Relaxed structures from a DFT study of an adlayer of PF3 on Ni/Si-terminated NiSi(111)

They can include metastable forms and reference structures, such as a clean host or a free molecule. Learned potentials proposed many of the starting structures, and made any amorphous part.

A slab (F15Ni42P5Si48), relaxed in rev-vdW-DF2 with the first 51 atoms held:
110
Lattice="12.2077 0 0 -3.6401 9.4845 0 0 0 25" pbc="T T F"
Si 10.925 0.632 6
Si 5.643 3.794 6
Si 0.36 6.955 6
Ni 10.224 2.833 6.214
Ni 4.942 5.995 6.214
Ni -0.341 9.156 6.214
Si 5.426 0.475 6.349
Si 0.144 3.637 6.349
Si 7.069 6.798 6.349
Si 1.746 1.488 6.425
Si 8.671 4.65 6.425
Si 3.389 7.811 6.425
Ni 3.874 2.291 6.56
Ni -1.409 5.453 6.56
Ni 5.516 8.614 6.56
Si 8.455 1.331 6.774
Si 3.172 4.492 6.774
Si -2.11 7.654 6.774
Ni 6.365 2.25 7.511
Ni 1.083 5.412 7.511
Ni 8.008 8.573 7.511
Ni -0.119 1.743 7.78
Ni 6.806 4.905 7.78
Ni 1.523 8.066 7.78
Si 9.998 2.662 8.517
Si 4.716 5.824 8.517
Si -0.567 8.985 8.517
Ni 2.372 1.702 8.731
Ni 9.297 4.863 8.731
Ni 4.015 8.025 8.731
Si 6.102 0.357 8.942
Si 4.499 2.505 8.866
Si 0.82 3.518 8.942
Si -0.783 5.667 8.866
Si 7.745 6.68 8.942
Si 6.142 8.828 8.866
Ni 8.229 1.16 9.077
Ni 2.947 4.321 9.077
Ni -2.336 7.483 9.077
Si 0.603 0.2 9.291
Si 7.528 3.361 9.291
Si 2.246 6.522 9.291
Ni 10.721 1.119 10.028
Ni 5.438 4.28 10.028
Ni 0.156 7.441 10.028
Ni 4.236 0.612 10.296
Ni -1.046 3.773 10.296
Ni 5.879 6.934 10.296
Si 2.147 1.531 11.033
Si 9.072 4.692 11.033
Si 3.789 7.854 11.033
Ni 6.712 0.557 11.246
Ni 1.431 3.718 11.23
Ni 8.346 6.9 11.266
Si 8.847 1.376 11.402
Si 3.584 4.481 11.417
Si -0.11 5.536 11.424
Si -1.707 7.664 11.383
Si 6.79 8.726 11.409
Ni -3.269 9.471 11.545
Si 5.199 2.361 11.56
Ni 7.304 3.177 11.609
Ni 2.025 6.316 11.567
Si 6.618 5.381 11.751
Si -0.302 2.216 11.864
Si 1.338 8.536 11.858
Ni 4.47 6.295 12.517
Ni -0.782 9.445 12.532
Ni 9.783 3.142 12.573
Ni -2.005 5.76 12.781
Ni 4.931 8.946 12.81
Ni 3.322 2.622 12.876
Si 6.609 0.342 13.629
Si 1.284 3.488 13.604
Ni 0.429 5.651 13.64
Si 8.196 6.556 13.648
Ni 7.372 8.805 13.63
Si -2.72 9.427 13.839
Ni 6.389 5.037 13.927
Si 2.568 6.364 13.902
Si -1.098 7.51 13.938
Si 9.511 1.222 13.958
Si 7.959 3.319 14.039
Si 4.16 4.465 14.031
Si 4.175 0.934 14.105
Si 5.816 7.245 14.097
Ni -0.459 1.894 14.209
Si -1.2 4.168 14.249
Ni 1.114 8.204 14.233
Ni 5.717 2.567 14.273
P 9.308 4.335 16.008
P 0.075 1.836 16.263
P 5.343 7.577 16.349
P 0.964 8.005 16.319
P 5.595 2.591 16.394
F 1.518 1.276 16.607
F 7.934 4.809 16.725
F -2.103 5.522 16.759
F 4.923 9.006 16.827
F 1.038 6.552 16.924
F 9.608 3.146 17.023
F 4.435 1.794 17.132
F 0.188 3.149 17.133
F 4.318 6.698 17.139
F -0.31 8.498 17.105
F 6.806 2.022 17.231
F 5.389 3.948 17.175
F 6.619 7.362 17.218
F 2.064 8.675 17.239
F 11.474 0.931 17.271

A slab (F18Ni42P6Si48), relaxed in rev-vdW-DF2 with the first 51 atoms held:
114
Lattice="12.2077 0 0 -3.6401 9.4845 0 0 0 25" pbc="T T F"
Si 10.925 0.632 6
Si 5.643 3.794 6
Si 0.36 6.955 6
Ni 10.224 2.833 6.214
Ni 4.942 5.995 6.214
Ni -0.341 9.156 6.214
Si 5.426 0.475 6.349
Si 0.144 3.637 6.349
Si 7.069 6.798 6.349
Si 1.746 1.488 6.425
Si 8.671 4.65 6.425
Si 3.389 7.811 6.425
Ni 3.874 2.291 6.56
Ni -1.409 5.453 6.56
Ni 5.516 8.614 6.56
Si 8.455 1.331 6.774
Si 3.172 4.492 6.774
Si -2.11 7.654 6.774
Ni 6.365 2.25 7.511
Ni 1.083 5.412 7.511
Ni 8.008 8.573 7.511
Ni -0.119 1.743 7.78
Ni 6.806 4.905 7.78
Ni 1.523 8.066 7.78
Si 9.998 2.662 8.517
Si 4.716 5.824 8.517
Si -0.567 8.985 8.517
Ni 2.372 1.702 8.731
Ni 9.297 4.863 8.731
Ni 4.015 8.025 8.731
Si 6.102 0.357 8.942
Si 4.499 2.505 8.866
Si 0.82 3.518 8.942
Si -0.783 5.667 8.866
Si 7.745 6.68 8.942
Si 6.142 8.828 8.866
Ni 8.229 1.16 9.077
Ni 2.947 4.321 9.077
Ni -2.336 7.483 9.077
Si 0.603 0.2 9.291
Si 7.528 3.361 9.291
Si 2.246 6.522 9.291
Ni 10.721 1.119 10.028
Ni 5.438 4.28 10.028
Ni 0.156 7.441 10.028
Ni 4.236 0.612 10.296
Ni -1.046 3.773 10.296
Ni 5.879 6.934 10.296
Si 2.147 1.531 11.033
Si 9.072 4.692 11.033
Si 3.789 7.854 11.033
Ni 6.72 0.58 11.222
Ni 1.432 3.708 11.245
Ni 8.341 6.895 11.216
Si 8.873 1.363 11.378
Si 5.158 2.406 11.417
Si 3.566 4.54 11.41
Si -1.708 7.686 11.412
Si 6.822 8.705 11.435
Ni 7.313 3.152 11.544
Si -0.068 5.536 11.506
Ni 0.391 0.013 11.586
Ni 2.028 6.354 11.695
Si 1.344 8.557 11.724
Si -0.334 2.223 11.863
Si 6.635 5.378 11.866
Ni 9.784 3.155 12.559
Ni 4.552 6.324 12.561
Ni -0.845 9.456 12.652
Ni 3.296 2.611 12.834
Ni -1.989 5.792 12.765
Ni 4.918 8.964 12.787
Si 6.576 0.352 13.578
Ni 5.732 2.569 13.628
Si 1.311 3.443 13.622
Si 8.216 6.658 13.584
Ni 7.38 8.886 13.637
Si 7.837 3.253 13.846
Si 0.893 0.429 13.891
Si 9.395 1.252 13.948
Si -0.953 7.462 13.936
Ni 1.194 8.227 13.894
Si 4.187 4.426 13.961
Si 4.253 0.947 14.14
Si -1.092 4.272 14.079
Si 2.85 6.623 14.086
Ni 6.439 5.124 14.24
Ni 0.649 5.715 14.177
Si 5.775 7.376 14.214
Ni -0.679 2.046 14.255
P -2.431 8.204 15.612
P 4.271 7.694 16.034
P 6.681 4.987 16.348
P 0.85 5.708 16.282
P 11.221 2.142 16.352
F -2.417 6.774 16.397
F 8.419 8.593 16.397
F 3.185 8.824 16.379
P 4.393 1.272 16.523
F -1.466 8.968 16.657
F 5.8 1.879 16.83
F 10.28 3.277 16.907
F 7.774 3.99 16.894
F 1.946 4.763 16.907
F 1.199 7.042 17.046
F 5.355 8.434 16.963
F 3.439 2.361 17.106
F 3.945 6.592 17.122
F 10.588 0.988 17.193
F 0.288 2.402 17.247
F 5.489 4.474 17.245
F -0.333 5.277 17.224
F 7.084 6.235 17.21
F 4.374 0.22 17.672

A slab (F18Ni42P6Si48), relaxed in rev-vdW-DF2 with the first 51 atoms held:
114
Lattice="12.2077 0 0 -3.6401 9.4845 0 0 0 25" pbc="T T F"
Si 10.925 0.632 6
Si 5.643 3.794 6
Si 0.36 6.955 6
Ni 10.224 2.833 6.214
Ni 4.942 5.995 6.214
Ni -0.341 9.156 6.214
Si 5.426 0.475 6.349
Si 0.144 3.637 6.349
Si 7.069 6.798 6.349
Si 1.746 1.488 6.425
Si 8.671 4.65 6.425
Si 3.389 7.811 6.425
Ni 3.874 2.291 6.56
Ni -1.409 5.453 6.56
Ni 5.516 8.614 6.56
Si 8.455 1.331 6.774
Si 3.172 4.492 6.774
Si -2.11 7.654 6.774
Ni 6.365 2.25 7.511
Ni 1.083 5.412 7.511
Ni 8.008 8.573 7.511
Ni -0.119 1.743 7.78
Ni 6.806 4.905 7.78
Ni 1.523 8.066 7.78
Si 9.998 2.662 8.517
Si 4.716 5.824 8.517
Si -0.567 8.985 8.517
Ni 2.372 1.702 8.731
Ni 9.297 4.863 8.731
Ni 4.015 8.025 8.731
Si 6.102 0.357 8.942
Si 4.499 2.505 8.866
Si 0.82 3.518 8.942
Si -0.783 5.667 8.866
Si 7.745 6.68 8.942
Si 6.142 8.828 8.866
Ni 8.229 1.16 9.077
Ni 2.947 4.321 9.077
Ni -2.336 7.483 9.077
Si 0.603 0.2 9.291
Si 7.528 3.361 9.291
Si 2.246 6.522 9.291
Ni 10.721 1.119 10.028
Ni 5.438 4.28 10.028
Ni 0.156 7.441 10.028
Ni 4.236 0.612 10.296
Ni -1.046 3.773 10.296
Ni 5.879 6.934 10.296
Si 2.147 1.531 11.033
Si 9.072 4.692 11.033
Si 3.789 7.854 11.033
Ni 6.702 0.563 11.266
Ni 1.419 3.725 11.266
Ni 8.344 6.887 11.266
Si 8.862 1.378 11.388
Si 5.167 2.399 11.409
Si 3.579 4.54 11.388
Si -0.116 5.56 11.409
Si -1.704 7.701 11.388
Si 6.809 8.721 11.409
Ni 7.306 3.159 11.566
Ni 2.024 6.32 11.566
Ni -3.259 9.482 11.566
Si -0.317 2.209 11.874
Si 6.608 5.37 11.874
Si 1.325 8.532 11.875
Ni 2.867 0.002 12.587
Ni 9.792 3.164 12.587
Ni 4.509 6.325 12.587
Ni 3.287 2.627 12.771
Ni -1.996 5.789 12.771
Ni 4.929 8.95 12.771
Si 6.581 0.3 13.637
Ni 5.745 2.517 13.639
Si 1.299 3.462 13.637
Ni 0.463 5.678 13.639
Si 8.224 6.624 13.637
Ni 7.388 8.84 13.639
Si 0.943 0.076 13.892
Si 9.472 1.226 13.913
Si 7.868 3.237 13.892
Si 4.189 4.388 13.913
Si 2.586 6.398 13.892
Si -1.093 7.549 13.913
Si 4.144 1.044 14.188
Si -1.138 4.205 14.188
Si 5.787 7.367 14.188
Ni -0.528 1.938 14.264
Ni 6.397 5.099 14.265
Ni 1.115 8.261 14.265
P -0.602 1.584 16.336
P 3.353 1.788 16.344
P 6.325 4.745 16.337
P 10.28 4.949 16.343
P 1.042 7.907 16.337
P 4.998 8.111 16.343
F 7.983 0.038 16.55
F 2.698 3.201 16.55
F 9.625 6.361 16.551
F 12.127 0.198 16.885
F 6.846 3.359 16.885
F 1.562 6.521 16.886
F 10.216 1.569 17.098
F 4.935 4.73 17.1
F -0.349 7.892 17.1
F 2.467 0.941 17.325
F 4.599 1.953 17.278
F 9.395 4.1 17.323
F -0.681 5.114 17.277
F 4.112 7.263 17.323
F 6.244 8.275 17.277
F 0.155 2.512 17.376
F 7.083 5.672 17.377
F 1.799 8.835 17.377

A slab (F18Ni42P6Si48), relaxed in rev-vdW-DF2 with the first 51 atoms held:
114
Lattice="12.2077 0 0 -3.6401 9.4845 0 0 0 25" pbc="T T F"
Si 10.925 0.632 6
Si 5.643 3.794 6
Si 0.36 6.955 6
Ni 10.224 2.833 6.214
Ni 4.942 5.995 6.214
Ni -0.341 9.156 6.214
Si 5.426 0.475 6.349
Si 0.144 3.637 6.349
Si 7.069 6.798 6.349
Si 1.746 1.488 6.425
Si 8.671 4.65 6.425
Si 3.389 7.811 6.425
Ni 3.874 2.291 6.56
Ni -1.409 5.453 6.56
Ni 5.516 8.614 6.56
Si 8.455 1.331 6.774
Si 3.172 4.492 6.774
Si -2.11 7.654 6.774
Ni 6.365 2.25 7.511
Ni 1.083 5.412 7.511
Ni 8.008 8.573 7.511
Ni -0.119 1.743 7.78
Ni 6.806 4.905 7.78
Ni 1.523 8.066 7.78
Si 9.998 2.662 8.517
Si 4.716 5.824 8.517
Si -0.567 8.985 8.517
Ni 2.372 1.702 8.731
Ni 9.297 4.863 8.731
Ni 4.015 8.025 8.731
Si 6.102 0.357 8.942
Si 4.499 2.505 8.866
Si 0.82 3.518 8.942
Si -0.783 5.667 8.866
Si 7.745 6.68 8.942
Si 6.142 8.828 8.866
Ni 8.229 1.16 9.077
Ni 2.947 4.321 9.077
Ni -2.336 7.483 9.077
Si 0.603 0.2 9.291
Si 7.528 3.361 9.291
Si 2.246 6.522 9.291
Ni 10.721 1.119 10.028
Ni 5.438 4.28 10.028
Ni 0.156 7.441 10.028
Ni 4.236 0.612 10.296
Ni -1.046 3.773 10.296
Ni 5.879 6.934 10.296
Si 2.147 1.531 11.033
Si 9.072 4.692 11.033
Si 3.789 7.854 11.033
Ni 6.714 0.543 11.246
Ni 1.432 3.733 11.189
Ni 8.356 6.901 11.227
Si 8.848 1.374 11.417
Si 3.576 4.527 11.399
Si -0.112 5.541 11.427
Si -1.701 7.686 11.371
Si 6.799 8.73 11.419
Si 5.203 2.37 11.531
Ni 2.019 6.333 11.566
Ni -3.254 9.483 11.551
Ni 7.306 3.187 11.669
Si 6.621 5.393 11.74
Si -0.281 2.225 11.868
Si 1.303 8.545 11.861
Ni 9.833 3.16 12.55
Ni 4.428 6.294 12.645
Ni -0.789 9.474 12.554
Ni 3.301 2.661 12.833
Ni -2.018 5.796 12.775
Ni 4.94 8.938 12.846
Si 1.28 3.575 13.527
Si 6.576 0.248 13.616
Ni 0.414 5.743 13.637
Si 8.208 6.661 13.589
Ni 7.372 8.894 13.631
Si 0.908 0.051 13.864
Ni 6.472 5.066 13.924
Si 2.489 6.667 13.874
Si -1.184 7.567 13.934
Si 9.515 1.262 13.976
Si 4.329 4.33 13.987
Si 4.15 1.067 14.107
Si 8.093 3.392 14.052
Ni -0.438 1.983 14.244
Ni 5.886 2.535 14.153
Si -1.18 4.218 14.226
Si 5.888 7.276 14.156
Ni 0.967 8.343 14.255
P 3.222 5.304 15.817
P 9.459 4.361 16.03
P 0.226 1.988 16.265
P 6.045 2.339 16.259
P 0.611 8.262 16.343
F 1.809 4.852 16.375
F 1.795 1.968 16.473
F 8.217 5.252 16.517
P 6.209 7.636 16.47
F 3.487 6.686 16.628
F 7.066 1.243 16.757
F 7.722 7.854 16.765
F 9.358 3.116 17.012
F 3.999 4.478 16.977
F -1.777 5.228 16.975
F 0.31 6.868 16.993
F -0.618 9.04 16.955
F 4.786 1.858 17.086
F 5.578 8.916 17.107
F -0.132 0.786 17.217
F 6.489 3.488 17.229
F -0.078 3.146 17.285
F 1.713 8.721 17.368
F 5.922 6.586 17.589

A slab (F21Ni42P7Si48), relaxed in rev-vdW-DF2 with the first 51 atoms held:
118
Lattice="12.2077 0 0 -3.6401 9.4845 0 0 0 25" pbc="T T F"
Si 10.925 0.632 6
Si 5.643 3.794 6
Si 0.36 6.955 6
Ni 10.224 2.833 6.214
Ni 4.942 5.995 6.214
Ni -0.341 9.156 6.214
Si 5.426 0.475 6.349
Si 0.144 3.637 6.349
Si 7.069 6.798 6.349
Si 1.746 1.488 6.425
Si 8.671 4.65 6.425
Si 3.389 7.811 6.425
Ni 3.874 2.291 6.56
Ni -1.409 5.453 6.56
Ni 5.516 8.614 6.56
Si 8.455 1.331 6.774
Si 3.172 4.492 6.774
Si -2.11 7.654 6.774
Ni 6.365 2.25 7.511
Ni 1.083 5.412 7.511
Ni 8.008 8.573 7.511
Ni -0.119 1.743 7.78
Ni 6.806 4.905 7.78
Ni 1.523 8.066 7.78
Si 9.998 2.662 8.517
Si 4.716 5.824 8.517
Si -0.567 8.985 8.517
Ni 2.372 1.702 8.731
Ni 9.297 4.863 8.731
Ni 4.015 8.025 8.731
Si 6.102 0.357 8.942
Si 4.499 2.505 8.866
Si 0.82 3.518 8.942
Si -0.783 5.667 8.866
Si 7.745 6.68 8.942
Si 6.142 8.828 8.866
Ni 8.229 1.16 9.077
Ni 2.947 4.321 9.077
Ni -2.336 7.483 9.077
Si 0.603 0.2 9.291
Si 7.528 3.361 9.291
Si 2.246 6.522 9.291
Ni 10.721 1.119 10.028
Ni 5.438 4.28 10.028
Ni 0.156 7.441 10.028
Ni 4.236 0.612 10.296
Ni -1.046 3.773 10.296
Ni 5.879 6.934 10.296
Si 2.147 1.531 11.033
Si 9.072 4.692 11.033
Si 3.789 7.854 11.033
Ni 1.42 3.684 11.217
Ni 6.666 0.576 11.276
Si 8.874 1.385 11.341
Ni 8.317 6.883 11.348
Si 5.127 2.413 11.433
Si 3.575 4.521 11.418
Si -1.702 7.649 11.416
Si 6.794 8.725 11.413
Ni 2.037 6.284 11.506
Ni -3.261 9.476 11.518
Ni 7.307 3.109 11.566
Si -0.068 5.489 11.639
Si 6.552 5.345 11.801
Si -0.369 2.211 11.886
Si 1.337 8.493 11.908
Ni 9.695 3.16 12.642
Ni 4.391 6.373 12.594
Ni -0.791 9.461 12.618
Ni -2.025 5.745 12.826
Ni 4.875 8.991 12.767
Ni 3.3 2.663 12.867
Si 6.94 1.322 13.462
Si 1.188 3.508 13.548
Ni 7.44 8.914 13.586
Si 0.9 0.466 13.704
Si 8.098 6.542 13.737
Si 2.387 6.617 13.811
Si 4.542 1.002 13.871
Si 9.509 1.181 13.869
Si 7.652 3.59 13.886
Si 3.929 4.595 14.028
Ni 6.173 5.245 13.998
Si -1.186 7.561 13.981
Ni 0.245 5.635 14.22
Si 5.792 7.448 14.165
Ni 0.904 8.277 14.284
Ni -0.643 2.054 14.354
Si -1.571 4.2 14.46
Ni 5.348 2.914 14.69
P 9.242 7.472 15.547
P 8.856 3.959 16.242
P 0.733 5.265 16.263
P 0.746 8.854 16.291
F -2.4 8.695 16.438
P -0.367 1.706 16.47
F 1.417 3.848 16.459
F -2.248 6.356 16.468
F 7.907 7.445 16.509
P 5.188 7.949 16.518
F 3.447 0.588 16.614
F 8.497 2.451 16.599
F 7.55 4.768 16.666
F 3.776 7.321 16.674
P 5.011 3.24 16.76
F 4.849 9.431 16.883
F 11.123 0.419 17.023
F 1.888 6.049 16.985
F 1.058 1.495 17.072
F 2.025 9.362 17.068
F 5.036 4.764 17.207
F 0.178 7.912 17.422
F 3.652 2.912 17.483
F -0.225 5.203 17.502
F -0.874 2.664 17.603
F 9.515 4.241 17.654
F 5.983 2.672 17.868
F 5.81 7.471 17.865

A slab (F21Ni42P7Si48), relaxed in rev-vdW-DF2 with the first 51 atoms held:
118
Lattice="12.2077 0 0 -3.6401 9.4845 0 0 0 25" pbc="T T F"
Si 10.925 0.632 6
Si 5.643 3.794 6
Si 0.36 6.955 6
Ni 10.224 2.833 6.214
Ni 4.942 5.995 6.214
Ni -0.341 9.156 6.214
Si 5.426 0.475 6.349
Si 0.144 3.637 6.349
Si 7.069 6.798 6.349
Si 1.746 1.488 6.425
Si 8.671 4.65 6.425
Si 3.389 7.811 6.425
Ni 3.874 2.291 6.56
Ni -1.409 5.453 6.56
Ni 5.516 8.614 6.56
Si 8.455 1.331 6.774
Si 3.172 4.492 6.774
Si -2.11 7.654 6.774
Ni 6.365 2.25 7.511
Ni 1.083 5.412 7.511
Ni 8.008 8.573 7.511
Ni -0.119 1.743 7.78
Ni 6.806 4.905 7.78
Ni 1.523 8.066 7.78
Si 9.998 2.662 8.517
Si 4.716 5.824 8.517
Si -0.567 8.985 8.517
Ni 2.372 1.702 8.731
Ni 9.297 4.863 8.731
Ni 4.015 8.025 8.731
Si 6.102 0.357 8.942
Si 4.499 2.505 8.866
Si 0.82 3.518 8.942
Si -0.783 5.667 8.866
Si 7.745 6.68 8.942
Si 6.142 8.828 8.866
Ni 8.229 1.16 9.077
Ni 2.947 4.321 9.077
Ni -2.336 7.483 9.077
Si 0.603 0.2 9.291
Si 7.528 3.361 9.291
Si 2.246 6.522 9.291
Ni 10.721 1.119 10.028
Ni 5.438 4.28 10.028
Ni 0.156 7.441 10.028
Ni 4.236 0.612 10.296
Ni -1.046 3.773 10.296
Ni 5.879 6.934 10.296
Si 2.147 1.531 11.033
Si 9.072 4.692 11.033
Si 3.789 7.854 11.033
Ni 1.414 3.739 11.191
Ni 6.694 0.572 11.302
Ni 8.333 6.908 11.31
Si 8.832 1.392 11.379
Si 3.575 4.535 11.426
Si -1.684 7.704 11.419
Si 6.799 8.733 11.395
Si 5.181 2.377 11.46
Si -0.106 5.553 11.472
Ni -3.256 9.479 11.498
Ni 7.314 3.189 11.571
Ni 2.037 6.345 11.608
Si 6.592 5.375 11.77
Si -0.303 2.233 11.868
Si 1.322 8.56 11.914
Ni 2.881 0.017 12.643
Ni 9.767 3.146 12.615
Ni 3.22 2.638 12.713
Ni 4.419 6.276 12.679
Ni -2.018 5.825 12.792
Ni 4.935 8.944 12.808
Si 1.283 3.639 13.531
Ni 7.465 8.797 13.56
Si 0.903 0.274 13.71
Si 6.645 0.424 13.726
Ni 0.419 5.776 13.717
Si 9.662 1.155 13.824
Si 8.229 6.484 13.819
Ni 6.397 5.03 13.941
Si 7.912 3.348 14.004
Si 4.384 4.013 14.022
Si 2.531 6.69 13.979
Si 4.248 1.242 14.134
Si 5.872 7.301 14.137
Si -1.186 7.607 14.079
Ni -0.441 2.078 14.246
Si -1.275 4.299 14.291
Ni 1.016 8.408 14.278
Ni 5.99 2.442 14.85
P 3.413 5.209 15.836
P 9.115 7.364 15.848
P 0.343 2.273 16.237
P 9.368 3.809 16.189
F 1.797 1.699 16.425
F 4.871 5.619 16.395
P 0.694 8.235 16.387
P 5.516 8.19 16.515
F -3.045 8.825 16.496
F 4.148 8.965 16.472
F 9.199 2.283 16.601
F 3.167 3.909 16.742
F 7.717 7.051 16.727
F 0.624 3.728 16.765
F 6.468 9.387 16.824
F 8.133 4.461 16.942
F -2.224 6.597 16.942
F 0.321 6.811 16.923
P 5.875 2.397 17.008
F 2.703 6.13 16.959
F -0.494 9.022 17.049
F 10.368 4.108 17.396
F 1.794 8.605 17.444
F -0.299 1.69 17.542
F 4.577 1.716 17.592
F 6.931 1.616 17.884
F 5.815 3.699 17.891
F 5.405 7.589 17.953

A slab (F21Ni42P7Si48), relaxed in rev-vdW-DF2 with the first 51 atoms held:
118
Lattice="12.2077 0 0 -3.6401 9.4845 0 0 0 25" pbc="T T F"
Si 10.925 0.632 6
Si 5.643 3.794 6
Si 0.36 6.955 6
Ni 10.224 2.833 6.214
Ni 4.942 5.995 6.214
Ni -0.341 9.156 6.214
Si 5.426 0.475 6.349
Si 0.144 3.637 6.349
Si 7.069 6.798 6.349
Si 1.746 1.488 6.425
Si 8.671 4.65 6.425
Si 3.389 7.811 6.425
Ni 3.874 2.291 6.56
Ni -1.409 5.453 6.56
Ni 5.516 8.614 6.56
Si 8.455 1.331 6.774
Si 3.172 4.492 6.774
Si -2.11 7.654 6.774
Ni 6.365 2.25 7.511
Ni 1.083 5.412 7.511
Ni 8.008 8.573 7.511
Ni -0.119 1.743 7.78
Ni 6.806 4.905 7.78
Ni 1.523 8.066 7.78
Si 9.998 2.662 8.517
Si 4.716 5.824 8.517
Si -0.567 8.985 8.517
Ni 2.372 1.702 8.731
Ni 9.297 4.863 8.731
Ni 4.015 8.025 8.731
Si 6.102 0.357 8.942
Si 4.499 2.505 8.866
Si 0.82 3.518 8.942
Si -0.783 5.667 8.866
Si 7.745 6.68 8.942
Si 6.142 8.828 8.866
Ni 8.229 1.16 9.077
Ni 2.947 4.321 9.077
Ni -2.336 7.483 9.077
Si 0.603 0.2 9.291
Si 7.528 3.361 9.291
Si 2.246 6.522 9.291
Ni 10.721 1.119 10.028
Ni 5.438 4.28 10.028
Ni 0.156 7.441 10.028
Ni 4.236 0.612 10.296
Ni -1.046 3.773 10.296
Ni 5.879 6.934 10.296
Si 2.147 1.531 11.033
Si 9.072 4.692 11.033
Si 3.789 7.854 11.033
Ni 6.731 0.56 11.202
Ni 1.437 3.72 11.225
Ni 8.348 6.883 11.238
Si 8.867 1.346 11.398
Si 5.157 2.376 11.446
Si 3.568 4.53 11.402
Si -1.704 7.647 11.402
Si 6.799 8.704 11.426
Ni 7.3 3.144 11.533
Si -0.08 5.526 11.566
Ni 2.02 6.348 11.643
Ni -3.264 9.472 11.554
Si -0.309 2.214 11.85
Si 1.328 8.56 11.764
Si 6.625 5.369 11.864
Ni 9.78 3.133 12.537
Ni -0.796 9.463 12.498
Ni 4.504 6.303 12.567
Ni 3.288 2.599 12.829
Ni 4.904 8.951 12.805
Ni -1.966 5.792 12.873
Si 6.525 0.316 13.571
Si 1.317 3.496 13.585
Si 8.208 6.642 13.621
Ni 7.357 8.817 13.633
Ni 5.695 2.521 13.666
Si 7.828 3.111 13.836
Si 0.927 0.031 13.864
Ni 1.105 8.245 13.932
Si 9.473 1.211 13.99
Si 4.178 4.398 13.976
Si -1.115 7.644 14.017
Si -1.125 4.112 14.131
Ni 0.473 5.744 14.139
Si 2.717 6.572 14.054
Si 4.146 0.933 14.241
Ni -0.499 1.896 14.217
Ni 6.436 5.071 14.216
Si 5.737 7.332 14.226
P 4.157 7.52 16.041
P -0.346 1.669 16.301
P 6.914 4.83 16.266
P 0.383 5.734 16.253
F 3.049 8.593 16.473
F 8.426 4.501 16.619
F 11.449 0.278 16.912
F 1.064 1.806 16.98
F 6.243 3.64 17.05
F 1.074 4.541 17.021
F -1.02 5.703 16.987
F 3.878 6.312 17.036
F 5.234 8.236 17.021
F 1.01 6.909 17.095
F 11.043 2.595 17.289
F 6.72 5.957 17.35
F 4.585 1.305 17.577
F -0.797 9.151 17.585
P 8.33 1.493 18.548
P 3.959 0.239 18.591
P 9.109 7.441 19.062
F 7.119 0.805 19.329
F 8.323 2.879 19.335
F 9.513 0.799 19.352
F 3.016 1.244 19.383
F -3.39 8.874 19.69
F -1.674 7.207 19.75
F 8.244 6.577 20.08
